Relaxed structures: Li(110) on LaOCl(001) (matlockite structure)

The metal film is strained to fit the substrate, and the learned potential PET-MAD placed it. DFT then relaxed the substrate's upper half and the film's two nearest planes, with the rest of the film rigid.

The interface (20 Cl, 20 La, 40 Li and 20 O atoms), relaxed in r2SCAN+rVV10:
100
Lattice="4.1015 4.1015 0 -8.203 12.3046 0 0 0 32.9879" pbc="T T F"
Cl -2.052 4.1 5.5
Cl 2.05 4.1 5.5
Cl -2.052 8.202 5.5
Cl -6.153 12.303 5.5
Cl -2.052 12.303 5.5
La -0.002 2.05 6.896
La -0.001 6.151 6.896
La -4.103 10.253 6.896
La -0.002 10.253 6.896
La -4.103 14.354 6.896
O 2.049 2.05 8.108
O -0.002 4.1 8.108
O 4.1 4.1 8.108
O -2.053 6.151 8.108
O 2.049 6.151 8.108
O -4.103 8.202 8.108
O -0.002 8.202 8.108
O -6.154 10.253 8.108
O -2.052 10.253 8.108
O -4.103 12.303 8.108
La -2.052 4.1 9.319
La 2.049 4.1 9.319
La -2.052 8.202 9.319
La -6.154 12.303 9.319
La -2.052 12.303 9.319
Cl 0 2.051 10.651
Cl -4.101 6.152 10.651
Cl 0 6.152 10.651
Cl -4.101 10.254 10.651
Cl -4.101 14.355 10.651
Cl -2.053 4.101 12.468
Cl 2.057 4.092 12.469
Cl -2.054 8.2 12.477
Cl -6.144 12.296 12.477
Cl -2.05 12.299 12.483
La 0.007 2.041 13.793
La 0.001 6.144 13.791
La -4.099 10.244 13.815
La -0.001 10.248 13.811
La -4.093 14.342 13.811
O 0.003 4.093 15.001
O -2.05 6.141 15.023
O 2.053 6.144 15.001
O -4.097 8.195 15.04
O 0.003 8.19 15.018
O -6.146 10.248 15.035
O -2.052 10.24 15.031
O -8.196 12.297 15.013
O -4.102 12.291 15.047
O -6.142 14.346 15.023
La -2.042 4.086 16.221
La 2.051 4.099 16.219
La -2.04 8.19 16.233
La -6.157 12.299 16.235
La -2.049 12.293 16.253
Cl -0.006 2.052 17.554
Cl 0.013 6.118 17.594
Cl -0.009 10.215 17.613
Cl -4.069 14.394 17.639
Cl -4.1 10.217 17.668
Li -4.436 8.768 19.822
Li -0.253 2.441 19.916
Li 0.422 5.411 19.911
Li -0.943 10.011 19.899
Li -3.59 11.393 19.869
Li -2.98 14.251 19.904
Li 2.942 3.692 20.36
Li -1.929 7.111 20.381
Li 1.341 8.218 20.478
Li -6.091 13.016 20.494
Li -1.925 12.091 22.205
Li 2.149 5.928 22.425
Li -2.747 9.236 22.361
Li -5.257 10.839 22.42
Li 1.27 2.98 22.525
Li -1.007 4.771 22.52
Li -3.619 6.343 22.593
Li -4.326 13.703 22.601
Li -0.316 7.609 22.675
Li -7.743 12.431 22.658
Li -0.312 2.462 24.98
Li 2.97 3.692 24.98
Li 0.509 5.333 24.98
Li -1.952 6.974 24.98
Li 1.329 8.204 24.98
Li -4.413 8.614 24.98
Li -1.132 9.845 24.98
Li -3.593 11.485 24.98
Li -6.054 13.126 24.98
Li -2.773 14.356 24.98
Li 1.329 3.077 27.437
Li -1.132 4.718 27.437
Li 2.149 5.948 27.437
Li -3.593 6.358 27.437
Li -0.312 7.589 27.437
Li -2.773 9.229 27.437
Li -5.233 10.87 27.437
Li -1.952 12.101 27.437
Li -7.694 12.511 27.437
Li -4.413 13.741 27.437

The strained film alone (40 Li atoms), relaxed in r2SCAN+rVV10:
40
Lattice="4.1015 4.1015 0 -8.203 12.3046 0 0 0 32.9879" pbc="T T F"
Li -0.3 2.463 20.101
Li 0.477 5.365 20.117
Li -4.418 8.682 20.073
Li -1.088 9.917 20.111
Li -3.6 11.467 20.08
Li -2.829 14.331 20.122
Li 2.943 3.687 20.223
Li -2.755 4.138 20.278
Li -1.957 7.042 20.253
Li -6.061 13.094 20.306
Li 1.318 3.041 22.531
Li -1.093 4.71 22.548
Li 2.15 5.935 22.49
Li -2.768 9.204 22.477
Li -5.238 10.87 22.487
Li -1.939 12.083 22.47
Li -3.595 6.325 22.554
Li -0.304 7.574 22.575
Li -7.718 12.483 22.571
Li -4.379 13.731 22.568
Li -0.312 2.462 24.98
Li 2.97 3.692 24.98
Li 0.509 5.333 24.98
Li -1.952 6.974 24.98
Li 1.329 8.204 24.98
Li -4.413 8.614 24.98
Li -1.132 9.845 24.98
Li -3.593 11.485 24.98
Li -6.054 13.126 24.98
Li -2.773 14.356 24.98
Li 1.329 3.077 27.437
Li -1.132 4.718 27.437
Li 2.149 5.948 27.437
Li -3.593 6.358 27.437
Li -0.312 7.589 27.437
Li -2.773 9.229 27.437
Li -5.233 10.87 27.437
Li -1.952 12.101 27.437
Li -7.694 12.511 27.437
Li -4.413 13.741 27.437

The substrate's slab alone (20 Cl, 20 La and 20 O atoms), relaxed in r2SCAN+rVV10:
60
Lattice="4.1015 4.1015 0 -8.203 12.3046 0 0 0 32.9879" pbc="T T F"
Cl -2.052 4.1 5.5
Cl 2.05 4.1 5.5
Cl -2.052 8.202 5.5
Cl -6.153 12.303 5.5
Cl -2.052 12.303 5.5
La -0.002 2.05 6.896
La -0.001 6.151 6.896
La -4.103 10.253 6.896
La -0.002 10.253 6.896
La -4.103 14.354 6.896
O 2.049 2.05 8.108
O -0.002 4.1 8.108
O 4.1 4.1 8.108
O -2.053 6.151 8.108
O 2.049 6.151 8.108
O -4.103 8.202 8.108
O -0.002 8.202 8.108
O -6.154 10.253 8.108
O -2.052 10.253 8.108
O -4.103 12.303 8.108
La -2.052 4.1 9.319
La 2.049 4.1 9.319
La -2.052 8.202 9.319
La -6.154 12.303 9.319
La -2.052 12.303 9.319
Cl 0 2.051 10.651
Cl -4.101 6.152 10.651
Cl 0 6.152 10.651
Cl -4.101 10.254 10.651
Cl -4.101 14.355 10.651
Cl -2.051 4.101 12.461
Cl 2.051 4.101 12.461
Cl -2.051 8.203 12.461
Cl -6.152 12.305 12.461
Cl -2.051 12.305 12.461
La -0.002 2.05 13.79
La -0.001 6.152 13.79
La -4.103 10.253 13.79
La -0.002 10.253 13.79
La -4.103 14.355 13.79
O 2.049 2.05 15.001
O -0.002 4.101 15
O 4.1 4.101 15
O -2.053 6.151 15.001
O 2.049 6.151 15.001
O -4.103 8.202 15
O -0.002 8.202 15
O -6.154 10.253 15.001
O -2.053 10.253 15.001
O -4.103 12.304 15
La -2.052 4.101 16.211
La 2.049 4.101 16.211
La -2.052 8.202 16.211
La -6.154 12.304 16.211
La -2.052 12.304 16.211
Cl -0.001 2.05 17.608
Cl -0.001 6.151 17.608
Cl -4.103 10.253 17.608
Cl -0.001 10.253 17.608
Cl -4.103 14.354 17.608

The strained film alone (40 Li atoms), relaxed in r2SCAN+rVV10:
40
Lattice="4.1015 4.1015 0 -8.203 12.3046 0 0 0 32.9879" pbc="T T F"
Li -0.369 2.484 19.924
Li 2.913 3.714 19.924
Li 0.452 5.355 19.924
Li -2.009 6.996 19.924
Li 1.272 8.226 19.924
Li -4.47 8.636 19.924
Li -1.189 9.867 19.924
Li -3.65 11.507 19.924
Li -6.111 13.148 19.924
Li -2.829 14.378 19.924
Li 1.274 3.095 22.304
Li -1.186 4.735 22.304
Li 2.095 5.966 22.304
Li -3.647 6.376 22.304
Li -0.366 7.606 22.304
Li -2.827 9.247 22.304
Li -5.288 10.887 22.304
Li -2.007 12.118 22.304
Li -7.749 12.528 22.304
Li -4.468 13.758 22.304
Li -0.367 2.482 24.75
Li 2.915 3.713 24.75
Li 0.454 5.353 24.75
Li -2.007 6.994 24.75
Li 1.274 8.224 24.75
Li -4.468 8.635 24.75
Li -1.187 9.865 24.75
Li -3.648 11.506 24.75
Li -6.109 13.146 24.75
Li -2.828 14.377 24.75
Li 1.274 3.098 27.206
Li -1.187 4.738 27.206
Li 2.094 5.969 27.206
Li -3.648 6.379 27.206
Li -0.367 7.609 27.206
Li -2.828 9.25 27.206
Li -5.289 10.89 27.206
Li -2.007 12.121 27.206
Li -7.749 12.531 27.206
Li -4.468 13.761 27.206
